Relaxed surfaces of B6As (R-3m)

Miller indices refer to the conventional cell with roughly a = 6.1 Å, c = 11.8 Å. A slab's termination, or an adsorbate's site, needn't be the most stable one. Unless it was free, the lattice is the bulk crystal's, which may come from another functional.

A (20-25) slab (12 As and 72 B atoms), relaxed in r2SCAN+rVV10:
84
Lattice="6.0793 0 0 -3.0396 11.7587 0 0 0 24.4164" pbc="T T F"
As 0 5.688 7.095
B 3.04 3.939 7.276
B 3.04 10.361 7.616
B -1.722 11.362 7.656
B 1.722 11.362 7.656
B 1.012 1.256 7.76
B 5.067 1.256 7.76
B 2.008 2.68 7.879
B 4.071 2.68 7.879
B 1.57 4.551 7.94
B 4.509 4.551 7.94
B 3.04 5.515 8.078
As 3.04 8.224 8.331
As 0 10.828 8.447
B 0 0.102 8.751
B 0 7.2 8.758
B 3.04 2.466 9.366
B 1.636 3.53 9.422
B 4.444 3.53 9.422
B 0 9.035 9.394
B 2.118 5.206 9.542
B 3.961 5.206 9.542
B -1.403 8.023 9.541
B 1.403 8.023 9.541
B -0.955 6.375 9.973
B 0.955 6.375 9.973
As 3.04 0.695 10.335
As 0 3.096 10.448
B 3.04 3.878 10.457
B 3.04 11.67 10.467
B -0.943 9.152 10.946
B 0.943 9.152 10.946
B -1.379 7.48 11.234
B 1.379 7.48 11.234
B 1.397 0.367 11.444
B 4.682 0.367 11.444
B 0 6.448 11.422
B -2.082 10.402 11.443
B 2.082 10.402 11.443
B 0 1.395 11.469
B 3.04 3.632 12.229
As 0 4.646 12.238
As 3.04 7.03 12.178
B 0 8.044 12.187
B 3.04 10.281 12.948
B 0.957 1.274 12.973
B 5.122 1.274 12.973
B 3.04 5.228 12.994
B -1.643 11.309 12.973
B 1.643 11.309 12.973
B 1.661 4.196 13.183
B 4.418 4.196 13.183
B 2.097 2.523 13.47
B 3.983 2.523 13.47
B 0 0.006 13.949
B 0 7.798 13.959
As 3.04 8.58 13.968
As 0 10.98 14.082
B 2.085 5.301 14.443
B 3.994 5.301 14.443
B 1.637 3.652 14.875
B 4.443 3.652 14.875
B -0.921 6.47 14.874
B 0.921 6.47 14.874
B 3.04 2.641 15.022
B -1.404 8.146 14.995
B 1.404 8.146 14.995
B 0 9.21 15.05
B 3.04 4.476 15.659
B 3.04 11.574 15.665
As 3.04 0.848 15.969
As 0 3.452 16.085
B 0 6.161 16.339
B -1.47 7.125 16.476
B 1.47 7.125 16.476
B -1.031 8.996 16.538
B 1.031 8.996 16.538
B -2.027 10.42 16.656
B 2.027 10.42 16.656
B 1.318 0.313 16.76
B 4.761 0.313 16.761
B 0 1.315 16.8
B 0 7.737 17.141
As 3.04 5.988 17.321

A (10-14) slab (8 As and 48 B atoms), relaxed in r2SCAN+rVV10 with the first 21 atoms held:
56
Lattice="6.0793 0 0 0 8.0371 0 0 0 23.9479" pbc="T T F"
As 0 2.283 10.363
B 0.939 5.724 10.44
B 5.14 5.724 10.44
B 3.04 3.171 10.579
B 1.372 7.409 10.723
B 4.707 7.409 10.723
B 0 0.384 10.91
B 0 5.334 11.88
B 1.372 6.345 12.068
B 4.707 6.345 12.068
B 3.04 2.546 12.212
As 0 3.434 12.428
B 0.939 8.031 12.35
B 5.14 8.031 12.35
As 3.04 5.722 12.927
B 2.101 1.126 13.004
B 3.979 1.126 13.004
B 0 6.61 13.143
B 1.668 2.811 13.287
B 4.412 2.811 13.287
B 3.04 3.822 13.474
B 0.854 1.243 7.04
B 5.226 1.243 7.04
As 0 4.984 7.029
B 1.336 7.744 7.104
B 4.743 7.744 7.104
B 3.04 3.601 7.392
As 3.04 6.905 7.58
B 1.993 2.336 7.805
B 4.086 2.336 7.805
B 1.564 4.106 8.119
B 4.515 4.106 8.119
B 0 7.383 8.052
B 3.04 5.046 8.31
B 3.04 1.923 9.24
B 1.638 2.951 9.465
B 4.442 2.951 9.465
B 0 7.05 9.683
B 2.097 4.631 9.772
B 3.982 4.631 9.772
As 3.04 8.022 9.778
B 3.04 0.726 14.485
B 1.577 1.711 14.685
B 4.502 1.711 14.685
B 0 5.962 14.684
B 2.041 3.479 14.923
B 4.038 3.479 14.923
As 3.04 6.845 15.101
B 3.04 2.193 15.382
B 0.869 4.598 15.481
B 5.21 4.598 15.481
B 1.328 6.223 15.795
B 4.751 6.223 15.795
As 0 1.212 15.923
B 0 7.232 15.941
B 0 5.613 16.583

A (02-21) slab (8 As and 48 B atoms), relaxed in r2SCAN+rVV10 with the first 21 atoms held:
56
Lattice="6.0793 0 0 -3.0396 8.0219 0 0 0 24.1545" pbc="T T F"
As 0 6.882 10.35
B 3.04 7.995 10.425
B 2.101 2.192 10.542
B 3.979 2.192 10.542
B 3.04 5.034 10.623
B 1.668 3.928 10.675
B 4.412 3.928 10.675
B 3.04 1.836 12.129
B 1.668 2.942 12.077
B 4.412 2.942 12.077
B 2.101 4.678 12.211
B 3.979 4.678 12.211
B 0 6.897 12.327
As 3.04 8.01 12.402
As 0 2.295 12.919
B 3.04 3.409 12.994
B -0.939 5.627 13.11
B 0.939 5.627 13.11
B 3.04 0.447 13.192
B -1.372 7.364 13.244
B 1.372 7.364 13.244
B 1.272 4.381 6.814
As 3.074 1.124 6.88
B 0.917 5.961 6.998
B -0.677 6.15 7.272
B 0.056 0.127 7.412
B 0.561 3.121 7.528
As 2.997 3.456 7.573
B 0.071 4.701 7.893
B -2.093 6.796 7.932
B 2.112 6.855 7.897
B 1.516 0.526 8.099
B 4.685 0.634 8.057
B 0.107 1.668 8.193
B 3.033 6.428 9.545
B -1.654 7.512 9.506
B 1.664 7.563 9.467
B 0.994 1.213 9.687
B 5.143 1.258 9.664
B 3.016 3.451 9.687
As -0.017 4.557 9.85
B 0 5.274 14.718
B -1.451 6.353 14.682
B 1.451 6.352 14.682
B 2.076 0.11 14.829
B 4.003 0.11 14.829
B -0.001 2.326 14.771
As 3.04 3.522 15.077
B 0 6.847 15.352
B 0.898 1.116 15.607
B 5.181 1.116 15.606
B 0 3.805 15.619
B 1.346 2.779 15.731
B 4.733 2.779 15.731
As 3.04 5.797 15.838
B 0 2.269 16.579

A (01-12) slab (6 As and 36 B atoms), relaxed in r2SCAN+rVV10:
42
Lattice="5.2571 0 0 0 6.0793 0 0 0 24.516" pbc="T T F"
B 1.06 0 7.003
B 2.431 0.794 7.136
B 2.431 5.285 7.136
As 5.138 3.04 7.214
B 0.981 1.458 7.876
B 0.981 4.621 7.876
B 3.563 0 8.242
B 0.008 0 8.394
B 2.558 1.427 8.713
B 2.558 4.652 8.713
As 3.622 3.04 9.066
B 1.092 0.948 9.619
B 1.092 5.131 9.619
B 2.569 0 9.722
B 4.483 3.04 10.848
B 0.711 2.096 10.912
B 0.711 3.983 10.912
As 3.529 0 11.456
B 4.513 1.664 11.883
B 4.513 4.415 11.883
B 1.798 3.04 12.135
B 3.521 3.04 12.381
B 0.806 1.664 12.633
B 0.806 4.415 12.633
As 1.789 0 13.059
B 4.608 2.096 13.604
B 4.608 3.983 13.604
B 0.836 3.04 13.668
B 2.75 0 14.794
B 4.227 0.948 14.897
B 4.227 5.131 14.897
As 1.697 3.04 15.45
B 2.761 1.427 15.803
B 2.761 4.652 15.803
B 0.054 0 16.122
B 1.756 0 16.274
B 4.338 1.458 16.64
B 4.338 4.621 16.64
As 0.181 3.04 17.302
B 2.888 0.794 17.38
B 2.888 5.285 17.38
B 4.259 0 17.513

A (10-10) slab (12 As and 72 B atoms), relaxed in r2SCAN+rVV10:
84
Lattice="6.0793 0 0 0 11.7414 0 0 0 24.4096" pbc="T T F"
As 0 5.985 7.086
B 3.04 7.793 7.285
B 1.215 0.236 7.639
B 4.865 0.236 7.639
B 0.921 10.296 7.552
B 5.159 10.296 7.552
B 1.577 7.159 7.891
B 4.503 7.159 7.891
B 3.04 6.215 8.005
B 2.047 9.039 7.974
B 4.032 9.039 7.974
As 3.04 0.99 8.279
B 0 1.246 8.314
As 3.04 3.513 8.432
B 0 11.3 8.643
B 0 4.478 8.793
B 0 2.583 9.328
B 2.081 6.397 9.431
B 3.999 6.397 9.431
B 1.637 8.101 9.437
B 4.442 8.101 9.437
B 1.378 3.669 9.584
B 4.701 3.669 9.584
B 3.04 9.176 9.67
B 0.919 5.326 10.018
B 5.16 5.326 10.018
B 3.04 7.547 10.307
As 0 8.584 10.449
B 3.04 0.358 10.511
As 0 10.933 10.542
B 0.947 2.543 10.939
B 5.133 2.543 10.939
B 3.04 10.347 11.049
B 1.372 4.226 11.25
B 4.707 4.226 11.25
B 1.693 11.408 11.409
B 4.387 11.408 11.409
B 2.107 1.403 11.611
B 3.972 1.403 11.611
B 0 5.29 11.578
B 0 3.577 12.03
As 3.04 4.672 12.191
As 3.04 7.069 12.218
B 0 8.165 12.38
B 0 6.451 12.832
B 2.107 10.338 12.798
B 3.972 10.338 12.798
B 1.693 0.333 13.001
B 4.387 0.333 13.001
B 1.372 7.515 13.16
B 4.707 7.515 13.16
B 3.04 1.394 13.361
B 0.947 9.198 13.471
B 5.133 9.198 13.471
As 0 0.808 13.868
B 3.04 11.383 13.899
As 0 3.158 13.96
B 3.04 4.195 14.103
B 0.919 6.415 14.392
B 5.16 6.415 14.392
B 3.04 2.566 14.739
B 1.378 8.073 14.825
B 4.701 8.073 14.825
B 1.637 3.641 14.973
B 4.442 3.641 14.973
B 2.081 5.345 14.979
B 3.999 5.345 14.979
B 0 9.158 15.082
B 0 7.263 15.617
B 0 0.442 15.766
As 3.04 8.228 15.978
B 0 10.496 16.095
As 3.04 10.751 16.131
B 2.047 2.702 16.435
B 4.032 2.702 16.435
B 3.04 5.526 16.405
B 1.577 4.582 16.519
B 4.503 4.582 16.519
B 1.215 11.505 16.771
B 4.865 11.505 16.771
B 0.921 1.446 16.857
B 5.159 1.446 16.857
B 3.04 3.948 17.124
As 0 5.757 17.324

A (10-11) slab (6 As and 36 B atoms), relaxed in r2SCAN+rVV10:
42
Lattice="5.2571 0 0 -1.7421 4.9601 0 0 0 27.3248" pbc="T T F"
As -0.471 4.059 6.583
B 4.403 0.605 7.396
B 2.966 1.624 7.6
B 2.673 0.019 7.862
B 4.383 2.432 7.862
B 0.09 1.189 8.771
B 2.423 4.481 8.771
B 1.799 1.322 8.865
B 2.864 2.825 8.865
B 2.742 0.068 9.66
B 4.36 2.35 9.66
B 4.296 0.681 10.128
B 2.87 1.692 10.373
As 0.021 3.71 10.762
As 5.255 0.002 11.724
B 2.451 1.989 12.076
B 0.997 3.019 12.346
B 0.957 1.364 12.799
B 2.546 3.605 12.799
B 2.451 0.836 13.582
B 3.538 2.37 13.582
B 0.008 2.568 13.743
B 1.095 4.102 13.743
B 1 1.333 14.526
B 2.589 3.575 14.526
B 2.549 1.919 14.979
B 1.095 2.95 15.249
As -1.709 4.936 15.601
As 3.525 1.228 16.563
B 0.676 3.247 16.952
B -0.751 4.257 17.197
B -0.814 2.588 17.665
B 0.803 4.871 17.665
B 0.682 2.113 18.46
B 1.747 3.616 18.46
B 1.123 0.457 18.554
B 3.456 3.749 18.554
B -0.837 2.506 19.463
B 0.873 4.919 19.463
B 0.58 3.314 19.725
B -0.857 4.333 19.929
As 4.017 0.879 20.742

A (12-32) slab (12 As and 72 B atoms), relaxed in r2SCAN+rVV10 with the first 32 atoms held:
84
Lattice="8.0371 0 0 -2.279 8.2702 0 0 0 25.0042" pbc="T T F"
B 6.494 1.783 10.526
As 4.594 1.274 10.727
B 5.13 5.857 10.709
B 6.884 3.468 10.87
B 7.77 0.609 10.99
B 3.445 6.279 11.008
B 4.066 4.606 11.203
B 0.532 3.364 11.376
B 1.153 1.691 11.572
B 4.866 7.361 11.59
B 5.752 4.502 11.71
B -0.532 2.113 11.871
As 0.004 6.696 11.853
B 6.142 6.187 12.054
B 3.055 5.285 12.41
B 3.971 1.088 12.594
As 1.155 4.776 12.612
B 3.445 6.969 12.755
B 2.285 1.51 12.892
B 4.331 4.111 12.874
B 0.628 8.108 13.088
B 5.13 6.865 13.261
B 3.706 2.592 13.475
B 5.752 5.193 13.457
B 2.313 8.004 13.594
As 6.882 1.927 13.737
B 4.066 5.615 13.755
B 4.982 1.418 13.939
B 1.895 0.516 14.295
As 8.033 0.007 14.496
B 0.532 4.59 14.478
B 2.285 2.201 14.639
As 2.011 2.934 6.981
B 1.559 7.084 7.025
B 3.234 4.66 7.348
B 4.897 4.608 7.437
B 0.067 7.466 7.438
B 3.592 1.831 7.467
B 0.562 5.947 7.496
B 3.608 0.283 7.829
As 4.659 8.061 7.753
B 5.857 3.48 7.98
B 2.24 5.809 7.961
B 4.03 3.272 8.097
B 2.744 7.512 8.225
B -0.513 6.485 8.679
B 0.65 2.427 8.754
As 5.577 6.07 8.756
B -0.067 8.216 9.041
B 6.964 2.852 9.097
B 0.829 5.355 9.112
B 7.5 1.124 9.212
B 1.679 8.123 9.49
B 0.31 3.86 9.718
B 2.298 6.486 9.668
B 1.128 1.022 9.803
As 3.447 3.165 10.017
B 0.595 6.865 9.987
B 1.56 2.683 10.194
B -1.169 5.007 14.822
B 0.886 7.62 14.792
B -0.583 3.344 14.999
B 3.973 2.118 15.196
B 4.566 0.427 15.384
B 1.146 3.201 15.437
B 0.293 6.11 15.411
B 2.867 0.847 15.71
As 3.52 5.349 15.71
B 1.586 4.909 15.835
B 6.364 3.999 16.24
B 5.172 8.111 16.238
B 5.814 0.196 16.614
B -1.141 5.705 16.596
B -0.377 2.803 16.683
As 4.479 3.406 16.691
B 4.135 6.885 16.796
B 0.532 5.44 17.029
B 0.978 3.868 17.062
B 7.113 1.258 17.161
B 5.839 6.883 17.216
B -0.511 4.323 17.448
B 0.438 0.265 17.592
As 2.338 0.713 17.716
B 4.608 7.999 17.951

A (01-12) slab (10 As and 60 B atoms), relaxed in r2SCAN+rVV10 with the first 28 atoms held:
70
Lattice="5.2571 0 0 0 6.0793 0 0 0 32.355" pbc="T T F"
B 3.525 3.04 12.383
B 0.804 1.668 12.629
B 0.804 4.412 12.629
As 1.78 0 13.047
B 4.611 2.101 13.594
B 4.611 3.979 13.594
B 0.844 3.04 13.656
B 2.732 0 14.779
B 4.223 0.939 14.842
B 4.223 5.14 14.842
As 1.797 3.04 15.389
B 2.773 1.372 15.807
B 2.773 4.707 15.807
B 0.052 0 16.053
B 1.783 0 16.302
B 4.319 1.372 16.548
B 4.319 4.707 16.548
As 0.038 3.04 16.967
B 2.869 0.939 17.513
B 2.869 5.14 17.513
B 4.359 0 17.576
B 0.99 3.04 18.699
B 2.481 2.101 18.761
B 2.481 3.979 18.761
As 0.055 0 19.308
B 1.031 1.668 19.726
B 1.031 4.412 19.726
B 3.567 3.04 19.972
B 1.059 0 6.996
B 2.43 0.794 7.129
B 2.43 5.285 7.129
As 5.137 3.04 7.207
B 0.98 1.458 7.87
B 0.98 4.621 7.87
B 3.562 0 8.236
B 0.007 0 8.388
B 2.557 1.427 8.706
B 2.557 4.653 8.706
As 3.619 3.04 9.058
B 1.091 0.948 9.613
B 1.091 5.131 9.613
B 2.569 0 9.716
B 4.483 3.04 10.838
B 0.711 2.097 10.904
B 0.711 3.982 10.904
As 3.529 0 11.453
B 4.515 1.667 11.874
B 4.515 4.412 11.874
B 1.799 3.04 12.125
B 0.036 3.04 20.23
B 2.577 1.667 20.481
B 2.577 4.412 20.481
As 3.563 0 20.902
B 1.124 2.097 21.451
B 2.608 3.04 21.517
B 1.124 3.982 21.451
B 4.522 0 22.639
B 0.743 0.948 22.742
B 0.743 5.131 22.742
As 3.472 3.04 23.297
B 4.535 1.427 23.649
B 4.535 4.653 23.649
B 1.828 0 23.967
B 3.53 0 24.119
B 0.855 1.458 24.485
B 0.855 4.621 24.485
As 1.955 3.04 25.148
B 4.662 0.794 25.226
B 4.662 5.285 25.226
B 0.775 0 25.359
